Relaxed surfaces of MoMnAs2 (Pmn21)

Miller indices refer to the conventional cell with roughly a = 3.4 Å, b = 5.9 Å, c = 6.4 Å. A slab's termination, or an adsorbate's site, needn't be the most stable one. Unless it was free, the lattice is the bulk crystal's, which may come from another functional.

A (101) slab (12 As, 6 Mn and 6 Mo atoms, net moment 21.5 μB), relaxed in r2SCAN with the first 8 atoms held:
24
Lattice="5.9028 0 0 0 7.2541 0 0 0 22.5485" pbc="T T F"
As 3.25 2.54 10.3
As 2.653 6.167 10.3
Mo 4.446 0.421 11.103
Mo 1.457 4.048 11.103
Mn 1.496 1.065 11.446
Mn 4.406 4.692 11.446
As 5.593 2.572 12.249
As 0.309 6.199 12.249
As 2.674 0.46 7.176
As 3.229 4.087 7.176
Mo 4.299 2.026 8.191
Mo 1.604 5.653 8.191
Mn 1.541 2.591 8.383
Mn 4.362 6.218 8.383
As 0.231 0.517 9.11
As 5.671 4.144 9.11
As 3.269 0.973 13.457
As 2.633 4.6 13.457
Mo 1.334 2.476 14.044
Mo 4.569 6.103 14.044
Mn 4.462 3.158 14.427
Mn 1.441 6.785 14.427
As 5.593 1.022 15.337
As 0.31 4.649 15.337

A (101) slab (12 As, 6 Mn and 6 Mo atoms, net moment 21.2 μB), relaxed in r2SCAN with the first 12 atoms held:
24
Lattice="5.9028 0 0 0 7.2541 0 0 0 22.5485" pbc="T T F"
As 2.674 0.46 5.926
As 3.229 4.087 5.926
Mo 4.299 2.026 6.941
Mo 1.604 5.653 6.941
Mn 1.541 2.591 7.133
Mn 4.362 6.218 7.133
As 0.231 0.517 7.86
As 5.671 4.144 7.86
As 3.25 2.54 9.05
As 2.653 6.167 9.05
Mo 4.446 0.421 9.853
Mo 1.457 4.048 9.853
Mn 1.535 1.076 10.183
Mn 4.368 4.703 10.183
As 5.592 2.552 10.875
As 0.311 6.179 10.875
As 3.274 0.968 12.186
As 2.629 4.595 12.186
Mo 1.318 2.47 12.719
Mo 4.585 6.097 12.719
Mn 4.475 3.149 13.09
Mn 1.428 6.776 13.09
As 5.592 1.012 14.02
As 0.311 4.639 14.02

A (101) slab (12 As, 6 Mn and 6 Mo atoms, net moment 21.1 μB), relaxed in r2SCAN with the first 12 atoms held:
24
Lattice="5.9028 0 0 0 7.2541 0 0 0 22.5485" pbc="T T F"
As 5.593 1.022 5.961
As 0.31 4.649 5.961
Mn 4.462 3.158 6.871
Mn 1.441 6.785 6.871
Mo 1.334 2.476 7.254
Mo 4.569 6.103 7.254
As 3.269 0.973 7.842
As 2.633 4.6 7.842
As 5.593 2.572 9.05
As 0.309 6.199 9.05
Mn 1.496 1.065 9.852
Mn 4.406 4.692 9.852
Mo 4.45 0.45 10.123
Mo 1.453 4.077 10.123
As 3.185 2.517 10.943
As 2.717 6.144 10.943
As 0.24 0.536 12.156
As 5.663 4.163 12.156
Mn 1.531 2.616 12.897
Mn 4.372 6.243 12.897
Mo 4.292 2.033 13.034
Mo 1.611 5.66 13.034
As 2.659 0.477 14.069
As 3.244 4.104 14.069

A (101) slab with OH added as an adsorbate (24 As, 1 H, 12 Mn, 12 Mo and 1 O atoms, net moment 42 μB), relaxed in r2SCAN with the first 24 atoms held:
50
Lattice="5.9028 7.2541 0 -5.9028 7.2541 0 0 0 22.5485" pbc="T T F"
As -0.31 1.022 5.961
As 0.31 4.649 5.961
As -0.31 8.276 5.961
As 0.31 11.903 5.961
Mn -1.441 3.158 6.871
Mn -4.462 6.785 6.871
Mn 1.441 6.785 6.871
Mn -1.441 10.412 6.871
Mo 1.334 2.476 7.254
Mo -1.334 6.103 7.254
Mo 4.569 6.103 7.254
Mo 1.334 9.73 7.254
As -3.269 4.6 7.842
As 2.633 4.6 7.842
As -2.633 8.227 7.842
As 3.269 8.227 7.842
As -0.309 2.572 9.05
As 0.309 6.199 9.05
As -0.309 9.826 9.05
As 0.309 13.453 9.05
Mn -1.496 4.692 9.852
Mn -4.406 8.319 9.852
Mn 1.496 8.319 9.852
Mn -1.496 11.946 9.852
Mo 1.466 4.072 10.094
Mo -1.456 7.718 10.138
Mo 4.444 7.704 10.127
Mo 1.461 11.324 10.146
As 2.718 6.142 10.945
As -3.193 6.15 10.918
As -2.793 9.745 11.034
As 3.22 9.782 10.983
As 0.241 0.478 12.073
As -0.239 4.179 12.09
As 0.232 7.797 12.156
As -0.234 11.386 12.171
Mn -1.521 6.217 12.854
Mn 4.378 6.234 12.899
Mn 1.586 9.849 12.911
Mo -4.288 5.652 13.022
Mo 1.614 5.663 13.031
Mo -1.502 1.946 13.121
Mo -1.623 9.284 13.076
Mn 1.436 2.555 13.162
As -2.657 4.149 14.069
As 3.236 4.112 14.101
As -3.186 7.663 14.096
As 2.688 7.72 14.084
O -0.054 2.295 14.572
H -0.235 3.061 15.128

A (101) slab (24 As, 12 Mn and 12 Mo atoms, net moment 42 μB), relaxed in r2SCAN with the first 24 atoms held:
48
Lattice="5.9028 7.2541 0 -5.9028 7.2541 0 0 0 22.5485" pbc="T T F"
As -0.31 1.022 5.961
As 0.31 4.649 5.961
As -0.31 8.276 5.961
As 0.31 11.903 5.961
Mn -1.441 3.158 6.871
Mn -4.462 6.785 6.871
Mn 1.441 6.785 6.871
Mn -1.441 10.412 6.871
Mo 1.334 2.476 7.254
Mo -1.334 6.103 7.254
Mo 4.569 6.103 7.254
Mo 1.334 9.73 7.254
As -3.269 4.6 7.842
As 2.633 4.6 7.842
As -2.633 8.227 7.842
As 3.269 8.227 7.842
As -0.309 2.572 9.05
As 0.309 6.199 9.05
As -0.309 9.826 9.05
As 0.309 13.453 9.05
Mn -1.496 4.692 9.852
Mn -4.406 8.319 9.852
Mn 1.496 8.319 9.852
Mn -1.496 11.946 9.852
Mo 1.452 4.079 10.121
Mo -1.451 7.704 10.124
Mo 4.45 7.703 10.122
Mo 1.452 11.334 10.124
As -3.186 6.145 10.941
As 2.716 6.145 10.94
As -2.716 9.774 10.938
As 3.188 9.774 10.937
As 0.245 0.533 12.151
As -0.244 4.164 12.169
As 0.243 7.789 12.155
As -0.243 11.421 12.165
Mn 1.534 2.615 12.894
Mn -1.531 6.255 12.897
Mn 4.37 6.256 12.894
Mn 1.531 9.87 12.89
Mo -1.607 2.022 13.022
Mo -4.287 5.659 13.036
Mo 1.614 5.661 13.034
Mo -1.609 9.283 13.025
As -2.656 4.102 14.06
As 3.249 4.108 14.06
As -3.245 7.736 14.07
As 2.659 7.736 14.071
